Relaxed surfaces of SnMg3Ga2O8 (P2/m)

Miller indices refer to the conventional cell with roughly a = 5.6 Å, b = 3.2 Å, c = 8.6 Å, beta = 102.6°. A slab's termination, or an adsorbate's site, needn't be the most stable one. Unless it was free, the lattice is the bulk crystal's, which may come from another functional.

A (001) slab (4 Ga, 6 Mg, 16 O and 2 Sn atoms), relaxed in r2SCAN:
28
Lattice="3.2337 0 0 0 5.6513 0 0 0 29.4224" pbc="T T F"
O 0 0.071 7.072
O 1.617 2.734 7.161
Mg 1.617 4.718 7.412
Ga 0 1.823 7.553
O 1.617 4.75 9.439
O 0 1.837 9.453
Mg 1.617 2.831 10.464
Sn 0 5.651 10.452
O 1.617 0.903 11.458
O 0 3.831 11.485
Ga 0 3.833 13.404
Mg 1.617 0.958 13.465
O 1.617 2.905 13.698
O 0 5.628 13.757
O 1.617 0.907 15.724
O 0 3.835 15.665
Mg 1.617 2.854 15.958
Ga 0 5.63 16.018
O 0 5.632 17.937
O 1.617 2.909 17.964
Mg 1.617 0.98 18.958
Sn 0 3.813 18.97
O 0 1.975 19.97
O 1.617 4.714 19.984
Ga 0 1.989 21.869
Mg 1.617 4.745 22.01
O 1.617 1.078 22.262
O 0 3.741 22.35
